Relaxed structures: KNbO3/YSc0.5Lu0.5O3 on LaScO3(001)

Each layer is strained to the substrate's lattice, and an alloy is one ordered cell. In a superlattice, the layers' middles were held while the interfaces relaxed.

Bulk YSc0.5Lu0.5O3, strained in its (001) plane, started from a⁻a⁻c⁺ tilts (YSc0.5Lu0.5O3), relaxed in r2SCAN:
{"group": "P2_1/c", "cell": {"a": 5.733, "b": 5.733, "c": 9.778, "beta": 125.57}, "sites": [["Lu", "2d", 0.5, 0, 0.5], ["O", "4e", 0.1135, 0.6898, 0.934], ["O", "4e", 0.2326, 0.1835, 0.9286], ["O", "4e", 0.3813, 0.5672, 0.7445], ["Sc", "2a", 0, 0, 0], ["Y", "4e", 0.2358, 0.553, 0.2465]]}

Bulk YSc0.5Lu0.5O3, strained in its (001) plane, started from a⁻a⁻c⁻ tilts (YSc0.5Lu0.5O3), relaxed in r2SCAN:
{"group": "P-1", "cell": {"a": 5.722, "b": 5.727, "c": 5.733, "alpha": 61.15, "beta": 61.12, "gamma": 60.1}, "sites": [["Lu", "1h", 0.5, 0.5, 0.5], ["O", "2i", 0.1238, 0.3629, 0.7294], ["O", "2i", 0.2107, 0.8749, 0.2763], ["O", "2i", 0.365, 0.7897, 0.726], ["Sc", "1a", 0, 0, 0], ["Y", "2i", 0.2147, 0.2158, 0.352]]}

A superlattice of the two layers (11 K, 7 Lu, 11 Nb, 72 O, 6 Sc and 13 Y atoms), relaxed in r2SCAN:
120
Lattice="5.733 0 0 0 5.733 0 0.148 0 47.7126" pbc="T T T"
O 3.993 0.956 0.028
O 4.779 3.938 0.045
O 0.119 5.726 1.917
K 2.828 0.027 2.098
O 2.764 2.81 2.096
K 0.016 2.852 2.103
Nb 5.74 0.135 4.011
O 1.408 1.372 4.036
O 4.331 1.372 3.964
Nb 2.86 3.024 3.974
O 1.435 4.266 4.037
O 4.291 4.266 3.964
K 2.87 0.033 6
O 2.88 2.825 5.992
K 5.73 2.895 5.999
O 5.713 5.707 5.966
O 1.433 1.433 7.95
O 1.433 4.3 7.95
Nb 5.733 0 7.95
O 4.3 1.433 7.951
Nb 2.866 2.866 7.95
O 4.3 4.3 7.951
K 2.866 0 9.938
O 5.733 0 9.938
O 2.866 2.866 9.938
K 5.733 2.866 9.938
Nb 5.733 0 11.925
O 1.433 1.433 11.926
O 4.3 1.433 11.925
Nb 2.866 2.866 11.925
O 1.433 4.3 11.926
O 4.3 4.3 11.925
K 2.867 0 13.913
O 5.733 0 13.913
O 2.867 2.867 13.913
K 5.733 2.867 13.913
Nb 5.742 0.163 15.912
O 1.419 1.398 15.865
O 4.323 1.397 15.929
Nb 2.855 3.026 15.893
O 1.448 4.261 15.872
O 4.274 4.259 15.938
K 2.853 0.088 17.855
O 2.747 2.8 17.884
K 5.749 2.949 17.85
O 0.106 5.696 17.886
O 4.349 1.422 19.679
O 4.307 4.288 19.691
Nb 2.914 3.065 19.848
Nb 5.692 0.16 19.901
O 1.494 1.297 20.137
O 1.518 4.32 20.061
O 3.228 2.672 21.697
K 5.778 3.032 21.848
O 5.198 5.677 21.765
Y 2.869 0.431 22.007
O 1.367 1.573 23.36
O 1.988 4.779 23.412
Lu 2.918 2.921 23.897
Sc 0.174 5.722 23.863
O 4.14 1.104 24.198
O 4.738 4.054 24.495
Y 3.022 5.492 25.713
O 0.859 0.397 25.805
Y 5.721 2.578 25.864
O 2.145 3.29 25.894
O 4.033 1.149 27.135
O 4.748 3.878 27.377
Lu 5.812 0.007 27.825
Sc 2.947 2.891 27.834
O 1.234 1.797 28.402
O 1.896 4.627 28.397
Y 2.844 0.305 29.822
O 3.719 2.461 29.77
Y 0.124 3.182 29.807
O 5.002 5.369 29.857
O 1.796 4.681 31.238
O 1.082 1.778 31.281
Sc 5.79 0 31.805
Lu 2.923 2.866 31.805
O 4.764 3.955 32.33
O 4.051 1.052 32.373
O 0.852 0.385 33.75
Y 5.74 2.563 33.766
O 2.151 3.252 33.837
Y 2.996 5.429 33.822
O 4.685 3.918 35.215
O 3.972 1.088 35.257
Lu 5.813 0 35.782
Sc 2.946 2.866 35.782
O 1.207 1.815 36.35
O 1.921 4.645 36.307
Y 2.896 0.304 37.743
O 3.742 2.481 37.727
Y 0.153 3.17 37.798
O 5.04 5.348 37.814
O 1.116 1.792 39.231
O 1.822 4.678 39.171
Sc 5.832 0.01 39.739
Lu 2.958 2.877 39.747
O 4.093 1.066 40.292
O 4.773 3.993 40.315
O 0.932 0.411 41.658
Y 5.77 2.565 41.696
O 2.191 3.268 41.77
Y 3.059 5.445 41.758
O 4.089 1.136 43.135
O 4.803 3.903 43.21
Lu 0.176 0.01 43.665
Sc 2.994 2.886 43.69
O 2.054 4.71 44.167
O 1.295 1.815 44.31
O 3.727 2.53 45.614
Y 2.92 0.35 45.684
Y 5.87 3.167 45.706
O 5.173 5.421 45.679
O 1.729 4.574 47.077
O 1.237 1.531 47.161
Lu 3.029 2.919 47.664
Nb 5.751 5.715 47.69
